Relaxed structures from a DFT study of interstitial Li at the antiphase boundary on (110) in InAs (F-43m)

They can include metastable forms and reference structures, such as a clean host or a free molecule. Learned potentials proposed many of the starting structures, and made any amorphous part.

A guest at one site (As64In64Li, charge +1), relaxed in r2SCAN:
129
Lattice="8.6396 -6.1091 0 8.6396 6.1091 0 0 0 34.6394" pbc="T T T"
In 6.475 -2.79 1.05
In 10.799 -2.777 1.047
As 8.632 -1.263 0.978
As 12.967 -1.263 0.978
As 4.327 -1.246 1.005
In 6.484 3.319 1.05
In 10.799 3.354 1.001
As 8.632 4.863 1.005
In 8.607 0.247 3.125
In 12.992 0.247 3.125
As 10.8 1.735 3.113
In 8.649 -5.825 3.151
As 6.483 -4.304 3.238
As 10.799 -4.296 3.225
In 4.31 0.284 3.151
As 6.476 1.805 3.238
In 10.799 3.272 5.19
As 4.286 -1.228 5.334
As 8.646 -1.224 5.314
As 12.952 -1.224 5.314
As 8.674 4.881 5.334
In 10.799 -2.765 5.382
In 6.475 -2.724 5.365
In 6.484 3.385 5.365
As 10.799 -4.422 7.531
As 6.422 -4.338 7.531
As 6.537 1.772 7.531
As 10.799 1.753 7.5
In 8.53 -5.905 7.592
In 8.658 0.14 7.578
In 12.94 0.14 7.577
In 4.429 0.205 7.592
Li 2.159 -1.497 7.673
As 10.799 -3.273 9.706
As 6.498 -3.241 9.725
In 8.664 -1.665 9.668
In 12.935 -1.664 9.668
In 4.371 -1.646 9.714
As 6.461 2.868 9.725
As 10.799 2.877 9.713
In 8.588 4.463 9.714
As 8.642 -0.3 11.927
As 12.956 -0.3 11.928
In 2.16 1.231 11.868
In 6.49 1.226 11.873
In 10.799 1.214 11.9
In 15.108 1.226 11.873
As 4.322 -0.282 11.953
As 8.637 5.828 11.953
As 6.482 -3.329 14.012
As 10.799 -3.329 14.012
As 6.477 2.78 14.012
As 10.799 2.79 14.016
In 4.327 -1.807 14.112
In 8.642 -1.805 14.104
In 12.956 -1.805 14.104
In 8.632 4.302 14.112
As 4.32 -0.275 16.247
As 8.639 -0.276 16.243
As 12.96 -0.276 16.243
In 2.16 1.249 16.183
In 6.479 1.249 16.184
In 10.799 1.247 16.183
In 15.119 1.249 16.184
As 8.639 5.834 16.248
As 6.479 -3.332 18.335
As 10.799 -3.332 18.334
As 6.479 2.777 18.335
As 10.799 2.777 18.333
In 4.32 -1.81 18.412
In 8.639 -1.809 18.41
In 12.959 -1.809 18.41
In 8.639 4.299 18.412
In 2.16 1.239 20.484
In 6.479 1.239 20.484
In 10.799 1.239 20.482
In 15.119 1.239 20.484
As 4.319 -0.283 20.569
As 8.639 -0.283 20.567
As 12.959 -0.283 20.567
As 8.639 5.827 20.569
As 6.479 -3.358 22.636
As 10.799 -3.358 22.636
As 6.479 2.751 22.636
As 10.799 2.751 22.634
In 4.319 -1.844 22.722
In 8.639 -1.844 22.721
In 12.959 -1.844 22.721
In 8.639 4.265 22.722
As 8.64 -0.197 24.848
As 12.959 -0.197 24.848
As 4.32 -0.196 24.85
In 2.16 1.378 24.895
In 6.48 1.378 24.895
In 10.799 1.377 24.892
In 15.119 1.378 24.895
As 8.639 5.913 24.85
In 6.479 -2.91 26.972
In 10.799 -2.91 26.972
As 4.32 -1.335 27.022
As 8.639 -1.336 27.02
As 12.959 -1.336 27.02
In 6.48 3.199 26.972
In 10.799 3.201 26.966
As 8.639 4.774 27.022
In 8.639 -5.796 29.149
In 4.321 0.313 29.149
In 8.64 0.312 29.145
In 12.959 0.312 29.145
As 6.479 -4.282 29.234
As 10.799 -4.284 29.233
As 6.481 1.827 29.234
As 10.799 1.827 29.225
As 8.641 -1.25 31.3
As 12.958 -1.25 31.3
As 4.32 -1.245 31.308
As 8.639 4.864 31.308
In 6.479 -2.768 31.384
In 10.799 -2.774 31.385
In 6.48 3.341 31.384
In 10.799 3.341 31.371
In 8.638 -5.83 33.467
As 6.477 -4.308 33.534
As 10.799 -4.309 33.539
In 4.322 0.279 33.467
In 8.638 0.276 33.454
In 12.961 0.276 33.454
As 6.482 1.801 33.534
As 10.799 1.799 33.517

A guest at one site (As64In64Li, charge +1), relaxed in r2SCAN:
129
Lattice="8.6396 -6.1091 0 8.6396 6.1091 0 0 0 34.6394" pbc="T T T"
In 6.475 -2.775 1.034
In 10.801 -2.775 1.034
As 4.313 -1.258 0.985
As 8.638 -1.256 0.996
As 12.963 -1.258 0.984
As 8.638 4.859 0.993
In 6.485 3.326 1.058
In 10.792 3.326 1.058
In 8.638 -5.832 3.133
In 4.322 0.277 3.114
In 8.638 0.279 3.128
In 12.954 0.277 3.113
As 6.475 -4.312 3.2
As 10.802 -4.312 3.2
As 6.48 1.798 3.238
As 10.797 1.798 3.238
In 6.4 -2.746 5.313
In 10.877 -2.747 5.314
As 8.638 -1.254 5.327
As 4.281 -1.204 5.299
As 12.995 -1.204 5.299
As 8.638 4.88 5.298
In 6.491 3.351 5.383
In 10.785 3.351 5.383
Li 8.638 -2.925 7.363
As 6.476 -4.385 7.527
As 10.8 -4.386 7.527
As 6.473 1.727 7.536
As 10.803 1.727 7.536
In 8.638 -6.044 7.59
In 4.342 0.113 7.587
In 12.935 0.113 7.587
In 8.638 0.163 7.601
As 6.493 -3.238 9.722
As 10.784 -3.238 9.722
In 4.312 -1.674 9.694
In 12.964 -1.674 9.694
As 6.474 2.848 9.721
As 10.802 2.849 9.721
In 8.638 4.416 9.713
In 8.638 -1.574 9.815
As 4.312 -0.304 11.945
As 12.964 -0.304 11.945
In 2.152 1.215 11.868
In 6.449 1.237 11.882
In 10.827 1.237 11.881
In 15.124 1.215 11.868
As 8.638 5.804 11.949
As 8.638 -0.241 12.029
As 6.473 -3.339 14.013
As 10.803 -3.339 14.013
As 6.473 2.78 14.027
As 10.802 2.78 14.027
In 4.32 -1.806 14.119
In 8.638 -1.835 14.144
In 12.956 -1.806 14.119
In 8.638 4.296 14.118
In 2.159 1.242 16.188
In 6.478 1.243 16.194
In 10.798 1.243 16.194
In 15.117 1.242 16.188
As 4.32 -0.28 16.257
As 8.638 -0.281 16.263
As 12.956 -0.28 16.257
As 8.638 5.829 16.253
As 6.478 -3.338 18.34
As 10.797 -3.338 18.34
As 6.479 2.773 18.344
As 10.797 2.773 18.344
In 4.318 -1.816 18.42
In 8.638 -1.815 18.426
In 12.957 -1.816 18.42
In 8.638 4.297 18.42
In 2.159 1.234 20.489
In 6.478 1.235 20.492
In 10.798 1.235 20.492
In 15.117 1.234 20.489
As 4.318 -0.287 20.576
As 8.638 -0.286 20.58
As 12.957 -0.287 20.576
As 8.638 5.823 20.576
As 6.478 -3.361 22.641
As 10.798 -3.361 22.641
As 6.478 2.748 22.644
As 10.798 2.748 22.644
In 4.318 -1.847 22.729
In 8.638 -1.848 22.731
In 12.958 -1.847 22.729
In 8.638 4.262 22.728
As 4.318 -0.198 24.855
As 8.638 -0.198 24.857
As 12.958 -0.198 24.855
In 2.158 1.375 24.9
In 6.478 1.375 24.902
In 10.798 1.375 24.902
In 15.118 1.375 24.9
As 8.638 5.91 24.855
In 6.479 -2.91 26.975
In 10.797 -2.911 26.975
As 4.318 -1.337 27.026
As 8.638 -1.336 27.029
As 12.958 -1.337 27.026
In 6.478 3.198 26.978
In 10.798 3.198 26.978
As 8.638 4.772 27.027
In 4.318 0.313 29.149
In 12.958 0.313 29.149
In 8.638 -5.798 29.15
As 6.479 -4.283 29.236
As 10.797 -4.283 29.236
In 8.638 0.313 29.153
As 6.478 1.826 29.24
As 10.798 1.826 29.24
As 4.318 -1.248 31.305
As 8.638 -1.246 31.311
As 12.958 -1.248 31.305
As 8.638 4.859 31.306
In 6.479 -2.769 31.383
In 10.798 -2.769 31.384
In 6.478 3.338 31.391
In 10.799 3.338 31.391
In 8.638 -5.833 33.46
As 6.48 -4.309 33.532
As 10.797 -4.309 33.532
In 4.318 0.279 33.459
In 8.638 0.282 33.466
In 12.959 0.279 33.459
As 6.478 1.802 33.544
As 10.799 1.802 33.544

A guest at one site (As64In64Li, charge +1), relaxed in r2SCAN:
129
Lattice="8.6396 -6.1091 0 8.6396 6.1091 0 0 0 34.6394" pbc="T T T"
In 10.801 -2.761 1.042
As 4.318 -1.234 0.975
As 8.642 -1.235 0.975
As 12.956 -1.233 0.992
In 10.799 3.348 1.042
In 6.48 3.365 1.027
As 8.644 4.876 0.992
In 6.48 -2.755 1.051
In 8.64 -5.815 3.132
In 4.271 0.298 3.1
In 8.689 0.298 3.099
In 12.96 0.294 3.133
As 6.48 -4.295 3.212
As 10.781 -4.265 3.231
As 6.48 1.829 3.24
As 10.82 1.844 3.231
As 4.327 -1.215 5.31
As 8.632 -1.214 5.31
As 12.944 -1.183 5.316
Li 6.481 0.247 5.31
As 8.655 4.927 5.316
In 6.48 -2.823 5.4
In 10.824 -2.747 5.405
In 6.48 3.445 5.403
In 10.775 3.362 5.405
As 10.784 -4.366 7.543
As 10.816 1.743 7.543
As 6.481 1.756 7.543
In 8.643 -5.968 7.608
As 6.48 -4.397 7.557
In 12.957 0.142 7.608
In 4.286 0.151 7.629
In 8.675 0.15 7.63
As 10.799 -3.251 9.728
As 6.48 -3.247 9.722
In 4.319 -1.678 9.702
In 8.641 -1.679 9.702
In 12.953 -1.671 9.69
As 6.48 2.86 9.739
As 10.801 2.858 9.728
In 8.647 4.438 9.69
As 4.316 -0.305 11.948
As 8.644 -0.305 11.948
As 12.964 -0.306 11.944
In 2.156 1.209 11.871
In 6.48 1.199 11.879
In 10.805 1.209 11.871
In 15.12 1.215 11.87
As 8.636 5.803 11.943
As 6.48 -3.34 14.013
As 10.8 -3.342 14.011
As 6.48 2.769 14.011
As 10.799 2.767 14.011
In 4.319 -1.821 14.111
In 8.641 -1.821 14.111
In 12.959 -1.82 14.108
In 8.64 4.29 14.108
As 4.32 -0.286 16.247
As 8.64 -0.286 16.246
As 12.96 -0.286 16.246
In 2.16 1.237 16.181
In 6.48 1.237 16.181
In 10.8 1.237 16.181
In 15.12 1.237 16.181
As 8.64 5.823 16.246
As 6.48 -3.341 18.333
As 10.8 -3.34 18.333
As 6.48 2.769 18.333
As 10.8 2.769 18.333
In 4.32 -1.818 18.41
In 8.64 -1.818 18.41
In 12.96 -1.818 18.41
In 8.64 4.291 18.41
In 2.16 1.234 20.481
In 6.48 1.235 20.481
In 10.8 1.234 20.481
In 15.12 1.234 20.481
As 4.32 -0.287 20.567
As 8.64 -0.287 20.567
As 12.96 -0.287 20.567
As 8.64 5.822 20.567
As 6.48 -3.359 22.634
As 10.8 -3.359 22.634
As 6.48 2.75 22.634
As 10.8 2.75 22.634
In 4.32 -1.845 22.719
In 8.64 -1.845 22.719
In 12.959 -1.845 22.719
In 8.64 4.264 22.719
As 4.321 -0.193 24.847
As 8.64 -0.193 24.847
As 12.96 -0.194 24.848
As 8.64 5.915 24.848
In 2.161 1.38 24.892
In 6.481 1.38 24.893
In 10.8 1.38 24.892
In 15.12 1.38 24.892
In 6.48 -2.904 26.967
In 10.799 -2.904 26.966
As 4.32 -1.329 27.02
As 8.639 -1.329 27.02
As 12.959 -1.33 27.021
In 6.48 3.205 26.968
In 10.8 3.205 26.966
As 8.64 4.78 27.021
In 8.64 -5.786 29.141
In 4.32 0.324 29.138
In 8.641 0.324 29.138
In 12.96 0.323 29.141
As 6.48 -4.272 29.233
As 10.8 -4.271 29.233
As 6.48 1.838 29.235
As 10.8 1.838 29.233
As 4.321 -1.233 31.298
As 8.639 -1.233 31.298
As 12.96 -1.233 31.303
As 8.64 4.876 31.303
In 6.48 -2.756 31.38
In 10.799 -2.755 31.38
In 6.48 3.355 31.382
In 10.8 3.354 31.38
In 4.315 0.298 33.446
In 8.646 0.298 33.446
In 8.636 -5.813 33.455
As 6.48 -4.284 33.54
As 10.796 -4.29 33.535
In 12.965 0.296 33.455
As 6.48 1.815 33.538
As 10.804 1.819 33.535

A guest at one site (As64In64Li, charge +1), relaxed in r2SCAN:
129
Lattice="8.6396 -6.1091 0 8.6396 6.1091 0 0 0 34.6394" pbc="T T T"
As 4.325 -1.224 1.007
As 8.635 -1.224 1.007
As 12.943 -1.208 1.005
Li 6.48 0.298 1.044
As 8.657 4.901 1.005
In 6.48 -2.832 1.079
In 10.819 -2.777 1.079
In 10.781 3.332 1.08
In 6.48 3.418 1.074
In 8.636 -5.818 3.179
In 4.264 0.297 3.218
In 8.697 0.297 3.219
In 12.965 0.291 3.179
As 6.48 1.819 3.232
As 6.48 -4.292 3.269
As 10.774 -4.265 3.262
As 10.826 1.844 3.262
As 12.96 -1.218 5.329
As 8.64 4.89 5.329
In 6.48 -2.731 5.427
In 10.802 -2.732 5.442
As 4.318 -1.216 5.35
As 8.642 -1.217 5.35
In 6.48 3.381 5.44
In 10.798 3.377 5.442
As 6.48 -4.38 7.545
As 6.48 1.718 7.546
In 8.634 -5.964 7.607
As 10.796 -4.387 7.551
In 12.965 0.146 7.608
In 4.315 0.15 7.622
In 8.644 0.15 7.622
As 10.804 1.723 7.551
As 6.48 -3.251 9.722
As 10.799 -3.25 9.724
In 4.321 -1.677 9.694
In 8.639 -1.677 9.694
In 12.959 -1.676 9.686
As 6.48 2.861 9.717
As 10.801 2.86 9.724
In 8.641 4.434 9.686
As 4.32 -0.301 11.942
As 8.639 -0.301 11.942
As 12.959 -0.303 11.938
In 2.16 1.212 11.863
In 6.48 1.213 11.86
In 10.8 1.212 11.863
In 15.119 1.211 11.861
As 8.64 5.806 11.938
As 6.48 -3.338 14.005
As 10.799 -3.337 14.006
As 6.48 2.772 14.004
As 10.8 2.772 14.006
In 4.32 -1.817 14.1
In 8.639 -1.817 14.1
In 12.959 -1.817 14.098
In 8.64 4.292 14.098
As 4.32 -0.281 16.24
As 8.64 -0.281 16.24
As 12.959 -0.282 16.239
In 2.16 1.242 16.171
In 6.48 1.242 16.17
In 10.8 1.242 16.17
In 15.119 1.241 16.17
As 8.64 5.827 16.239
As 6.48 -3.336 18.327
As 10.799 -3.335 18.327
As 6.48 2.774 18.327
As 10.8 2.774 18.327
In 4.32 -1.813 18.399
In 8.639 -1.813 18.399
In 12.959 -1.813 18.398
In 8.64 4.296 18.398
In 2.16 1.239 20.47
In 6.48 1.239 20.471
In 10.8 1.239 20.47
In 15.119 1.238 20.47
As 4.32 -0.282 20.56
As 8.639 -0.282 20.56
As 12.959 -0.282 20.56
As 8.64 5.827 20.56
As 6.48 -3.356 22.627
As 10.799 -3.355 22.627
As 6.48 2.755 22.629
As 10.8 2.754 22.627
In 4.32 -1.841 22.706
In 8.639 -1.841 22.706
In 12.959 -1.841 22.707
In 8.64 4.268 22.707
As 4.32 -0.191 24.84
As 8.64 -0.191 24.84
As 12.96 -0.192 24.843
As 8.64 5.917 24.843
In 2.16 1.382 24.88
In 6.48 1.381 24.882
In 10.8 1.382 24.88
In 15.12 1.381 24.881
In 6.48 -2.904 26.956
In 10.8 -2.903 26.955
As 4.32 -1.328 27.012
As 8.639 -1.328 27.012
As 12.96 -1.327 27.018
In 6.48 3.206 26.959
In 10.8 3.206 26.955
As 8.639 4.782 27.018
In 8.636 -5.785 29.134
In 4.315 0.326 29.125
In 8.646 0.326 29.125
In 12.964 0.325 29.134
As 6.48 -4.264 29.232
As 10.796 -4.27 29.226
As 6.48 1.833 29.229
As 10.804 1.839 29.226
As 4.318 -1.233 31.287
As 8.642 -1.233 31.287
As 12.957 -1.229 31.304
As 8.642 4.879 31.304
In 6.48 -2.753 31.381
In 10.802 -2.756 31.37
In 6.48 3.367 31.355
In 10.798 3.353 31.37
In 4.273 0.297 33.426
In 8.687 0.297 33.425
In 8.637 -5.817 33.461
As 6.48 -4.291 33.531
As 10.78 -4.268 33.541
In 12.963 0.292 33.461
As 6.48 1.826 33.548
As 10.82 1.841 33.541

A guest at one site (As64In64Li, charge +1), relaxed in r2SCAN:
129
Lattice="8.6396 -6.1091 0 8.6396 6.1091 0 0 0 34.6394" pbc="T T T"
As 4.404 -1.158 1.006
As 8.639 -1.169 0.999
As 12.874 -1.158 1.006
Li 8.639 1.813 0.97
As 8.639 4.846 1.005
In 6.51 -2.757 1.078
In 10.768 -2.757 1.078
In 6.344 3.455 1.084
In 10.934 3.455 1.084
In 8.64 -5.828 3.167
As 6.488 -4.278 3.241
As 10.791 -4.278 3.241
In 4.334 0.335 3.186
In 12.945 0.335 3.187
As 6.517 1.845 3.223
As 10.763 1.845 3.224
In 8.64 0.203 3.308
As 4.317 -1.204 5.318
As 12.962 -1.205 5.318
As 8.64 4.915 5.336
In 6.451 -2.756 5.424
In 10.829 -2.756 5.424
As 8.64 -1.27 5.42
In 6.491 3.392 5.411
In 10.788 3.392 5.412
As 6.474 1.738 7.534
As 10.806 1.738 7.534
In 8.64 -5.95 7.613
As 6.473 -4.387 7.551
As 10.807 -4.387 7.551
In 4.326 0.142 7.605
In 12.954 0.142 7.606
In 8.64 0.18 7.647
As 6.48 -3.246 9.722
As 10.8 -3.246 9.722
In 4.323 -1.671 9.688
In 8.64 -1.673 9.698
In 12.957 -1.671 9.688
As 6.478 2.866 9.714
As 10.802 2.866 9.714
In 8.64 4.439 9.685
As 4.32 -0.296 11.937
As 8.64 -0.296 11.944
As 12.96 -0.296 11.937
In 2.159 1.216 11.861
In 6.48 1.219 11.856
In 10.8 1.219 11.856
In 15.121 1.216 11.861
As 8.64 5.809 11.938
As 6.481 -3.333 14.005
As 10.8 -3.333 14.005
As 6.48 2.776 14.003
As 10.801 2.776 14.003
In 4.321 -1.812 14.097
In 8.64 -1.812 14.102
In 12.96 -1.812 14.097
In 8.64 4.296 14.098
As 4.32 -0.278 16.238
As 8.64 -0.276 16.241
As 12.96 -0.278 16.238
In 2.16 1.245 16.17
In 6.48 1.246 16.169
In 10.801 1.246 16.169
In 15.12 1.245 16.17
As 8.64 5.831 16.239
As 6.481 -3.332 18.327
As 10.8 -3.332 18.327
As 6.48 2.777 18.327
As 10.8 2.777 18.327
In 4.321 -1.809 18.398
In 8.64 -1.808 18.398
In 12.959 -1.809 18.398
In 8.64 4.3 18.398
In 2.161 1.242 20.47
In 6.479 1.243 20.472
In 10.801 1.243 20.472
In 15.12 1.242 20.47
As 4.32 -0.279 20.56
As 8.64 -0.277 20.559
As 12.96 -0.279 20.56
As 8.64 5.83 20.561
As 6.48 -3.353 22.627
As 10.8 -3.353 22.627
As 6.479 2.757 22.631
As 10.801 2.757 22.631
In 4.321 -1.837 22.708
In 8.64 -1.839 22.702
In 12.959 -1.837 22.708
In 8.64 4.269 22.707
As 4.32 -0.187 24.844
As 8.64 -0.188 24.834
As 12.96 -0.187 24.844
As 8.64 5.915 24.844
In 2.157 1.383 24.88
In 6.48 1.386 24.885
In 10.8 1.386 24.885
In 15.123 1.383 24.88
In 6.481 -2.901 26.955
In 10.799 -2.901 26.955
As 4.322 -1.328 27.014
As 8.64 -1.321 27.007
As 12.958 -1.328 27.014
In 6.479 3.206 26.968
In 10.8 3.206 26.968
As 8.64 4.783 27.02
In 8.64 -5.775 29.129
In 4.324 0.315 29.134
In 12.956 0.315 29.134
In 8.64 0.355 29.099
As 6.471 -4.273 29.222
As 10.809 -4.274 29.222
As 6.472 1.85 29.248
As 10.808 1.85 29.248
As 8.64 -1.298 31.201
As 4.318 -1.223 31.316
As 12.961 -1.223 31.316
As 8.639 4.897 31.299
In 6.451 -2.784 31.382
In 10.828 -2.784 31.382
In 6.492 3.368 31.398
In 10.787 3.368 31.398
In 8.64 0.195 33.312
In 8.64 -5.828 33.473
In 4.335 0.329 33.454
In 12.944 0.329 33.454
As 6.486 -4.282 33.558
As 10.793 -4.282 33.558
As 6.521 1.84 33.575
As 10.758 1.84 33.575

A guest at one site (As64In64Li, charge +1), relaxed in r2SCAN:
129
Lattice="8.6396 -6.1091 0 8.6396 6.1091 0 0 0 34.6394" pbc="T T T"
As 4.319 -1.249 1.017
As 8.639 -1.248 1.016
As 12.959 -1.249 1.017
As 8.639 4.861 1.017
In 6.479 -2.771 1.095
In 10.799 -2.771 1.095
In 6.48 3.338 1.092
In 10.799 3.338 1.092
In 8.639 -5.82 3.166
In 4.319 0.289 3.166
In 8.639 0.29 3.165
In 12.959 0.289 3.166
As 6.479 1.811 3.249
As 10.799 1.811 3.249
As 6.479 -4.298 3.251
As 10.799 -4.298 3.251
As 4.319 -1.223 5.318
As 8.639 -1.223 5.316
As 12.959 -1.223 5.318
As 8.639 4.886 5.318
In 6.479 -2.737 5.405
In 10.799 -2.737 5.405
In 6.479 3.372 5.403
In 10.799 3.372 5.403
As 6.479 -4.385 7.532
As 10.799 -4.385 7.532
As 6.479 1.724 7.53
As 10.799 1.724 7.53
In 8.639 -5.959 7.578
In 4.32 0.15 7.578
In 8.639 0.15 7.574
In 12.958 0.15 7.578
In 8.639 -1.674 9.648
As 6.479 -3.247 9.704
As 10.799 -3.247 9.704
In 4.32 -1.672 9.654
In 12.958 -1.672 9.654
As 6.479 2.863 9.702
As 10.799 2.863 9.702
In 8.639 4.437 9.654
In 2.16 1.214 11.831
In 6.479 1.215 11.827
In 10.799 1.215 11.827
In 15.118 1.214 11.831
As 4.32 -0.3 11.916
As 8.639 -0.299 11.907
As 12.958 -0.3 11.916
As 8.639 5.811 11.915
As 6.479 -3.337 13.99
As 10.799 -3.337 13.99
As 6.481 2.777 13.982
As 10.798 2.777 13.982
In 4.32 -1.813 14.066
In 8.639 -1.814 14.054
In 12.958 -1.813 14.066
In 8.639 4.301 14.068
In 2.161 1.248 16.149
In 15.117 1.248 16.149
In 6.477 1.251 16.136
In 10.801 1.251 16.136
As 4.322 -0.274 16.217
As 8.639 -0.272 16.199
As 12.956 -0.274 16.217
As 8.639 5.836 16.222
As 6.472 -3.336 18.326
As 10.806 -3.336 18.326
In 8.639 -1.827 18.323
As 6.472 2.79 18.3
As 10.806 2.79 18.3
In 4.323 -1.792 18.371
In 12.955 -1.792 18.371
In 8.639 4.304 18.369
As 8.639 -0.208 20.435
In 6.447 1.28 20.447
In 10.832 1.28 20.447
In 2.15 1.243 20.473
In 15.129 1.243 20.473
As 8.639 5.823 20.547
As 4.316 -0.278 20.559
As 12.962 -0.278 20.559
In 8.639 -1.745 22.512
As 6.486 2.752 22.636
As 10.792 2.752 22.635
As 6.513 -3.354 22.655
As 10.766 -3.354 22.655
In 4.324 -1.858 22.687
In 12.955 -1.858 22.687
In 8.639 4.292 22.704
As 8.639 -0.225 24.822
As 4.376 -0.243 24.853
As 12.902 -0.243 24.853
In 2.269 1.323 24.914
In 15.009 1.323 24.914
In 6.498 1.388 24.899
In 10.78 1.388 24.899
As 8.639 5.949 24.853
Li 8.639 -3.084 24.997
In 6.428 -2.935 27.036
In 10.85 -2.935 27.036
As 4.301 -1.34 27.047
As 8.639 -1.348 27.034
As 12.978 -1.34 27.047
In 6.504 3.193 26.989
In 10.774 3.193 26.989
As 8.639 4.801 27.028
In 8.639 -5.811 29.19
In 4.33 0.302 29.194
In 8.639 0.314 29.222
In 12.948 0.302 29.194
As 6.482 1.828 29.249
As 10.796 1.828 29.249
As 6.476 -4.299 29.275
As 10.802 -4.299 29.275
As 4.316 -1.252 31.334
As 8.639 -1.262 31.338
As 12.962 -1.252 31.334
As 8.639 4.858 31.333
In 6.472 -2.774 31.434
In 10.807 -2.774 31.434
In 6.482 3.333 31.425
In 10.796 3.333 31.425
In 8.639 -5.829 33.505
In 4.319 0.28 33.506
In 8.639 0.281 33.505
In 12.959 0.28 33.506
As 6.479 -4.306 33.569
As 10.799 -4.306 33.569
As 6.479 1.804 33.564
As 10.799 1.804 33.564

A guest at one site (As64In64Li, charge +1), relaxed in r2SCAN:
129
Lattice="8.6396 -6.1091 0 8.6396 6.1091 0 0 0 34.6394" pbc="T T T"
As 4.318 -1.249 0.987
As 8.639 -1.249 0.99
As 12.961 -1.249 0.987
In 6.479 3.336 1.05
In 10.799 3.336 1.049
As 8.639 4.86 0.981
In 6.478 -2.771 1.056
In 10.8 -2.771 1.055
In 8.639 -5.804 3.1
In 4.318 0.278 3.125
In 8.639 0.284 3.126
In 12.961 0.278 3.125
As 6.475 -4.3 3.231
As 10.804 -4.299 3.231
As 6.475 1.799 3.216
As 10.803 1.8 3.216
As 8.639 4.821 5.215
As 4.325 -1.226 5.298
As 8.639 -1.225 5.295
As 12.952 -1.226 5.298
In 6.485 -2.745 5.376
In 10.793 -2.745 5.376
In 6.45 3.342 5.362
In 10.828 3.342 5.362
In 8.639 -6.065 7.429
As 6.492 -4.402 7.521
As 10.786 -4.403 7.521
In 8.639 0.162 7.53
As 6.475 1.73 7.523
As 10.803 1.73 7.523
In 4.327 0.141 7.551
In 12.952 0.142 7.551
In 8.638 4.415 9.642
As 6.477 -3.256 9.716
As 10.801 -3.256 9.717
In 4.296 -1.646 9.657
In 8.639 -1.597 9.652
In 12.982 -1.646 9.657
As 6.474 2.85 9.708
As 10.804 2.85 9.707
Li 8.639 -4.715 9.885
As 4.357 -0.329 11.945
As 8.639 -0.304 11.945
As 12.921 -0.329 11.945
In 2.239 1.214 11.93
In 6.492 1.225 11.86
In 10.786 1.225 11.86
In 15.04 1.213 11.93
As 8.639 5.83 11.918
As 6.475 -3.331 14.043
As 10.803 -3.331 14.044
As 6.481 2.778 14.006
As 10.797 2.778 14.006
In 4.315 -1.811 14.13
In 8.639 -1.81 14.11
In 12.963 -1.811 14.13
In 8.639 4.296 14.115
In 2.163 1.241 16.209
In 6.486 1.25 16.185
In 10.793 1.25 16.185
In 15.116 1.241 16.209
As 8.639 5.832 16.248
As 4.325 -0.275 16.259
As 8.639 -0.283 16.25
As 12.954 -0.275 16.259
As 6.478 2.774 18.339
As 10.8 2.774 18.338
As 6.48 -3.333 18.351
As 10.798 -3.334 18.351
In 4.32 -1.812 18.425
In 8.639 -1.81 18.423
In 12.958 -1.812 18.425
In 8.639 4.294 18.417
In 2.159 1.236 20.499
In 6.479 1.239 20.492
In 10.799 1.239 20.492
In 15.12 1.236 20.499
As 4.32 -0.284 20.578
As 8.639 -0.282 20.577
As 12.959 -0.284 20.578
As 8.639 5.823 20.572
As 6.48 -3.358 22.647
As 10.798 -3.358 22.647
As 6.479 2.751 22.642
As 10.799 2.751 22.643
In 4.32 -1.844 22.734
In 8.639 -1.843 22.733
In 12.959 -1.844 22.734
In 8.639 4.265 22.73
As 4.319 -0.194 24.856
As 8.639 -0.193 24.856
As 12.959 -0.194 24.856
In 2.159 1.38 24.908
In 6.479 1.38 24.905
In 10.799 1.38 24.905
In 15.119 1.38 24.908
As 8.639 5.915 24.854
In 6.479 -2.906 26.983
In 10.799 -2.906 26.983
As 4.319 -1.332 27.028
As 8.639 -1.332 27.028
As 12.959 -1.332 27.028
In 6.479 3.203 26.98
In 10.799 3.203 26.98
As 8.639 4.777 27.026
In 8.639 -5.791 29.152
As 6.479 -4.278 29.242
As 10.799 -4.278 29.242
In 4.319 0.317 29.155
In 8.639 0.317 29.154
In 12.959 0.317 29.155
As 6.479 1.831 29.239
As 10.799 1.831 29.239
As 4.319 -1.243 31.307
As 8.639 -1.244 31.307
As 12.959 -1.243 31.307
As 8.639 4.866 31.303
In 6.479 -2.764 31.393
In 10.799 -2.764 31.394
In 6.479 3.344 31.391
In 10.799 3.344 31.391
In 8.639 -5.823 33.457
As 6.48 -4.3 33.543
As 10.799 -4.301 33.543
In 4.319 0.286 33.463
In 8.639 0.283 33.463
In 12.959 0.286 33.463
As 6.48 1.807 33.539
As 10.798 1.807 33.539
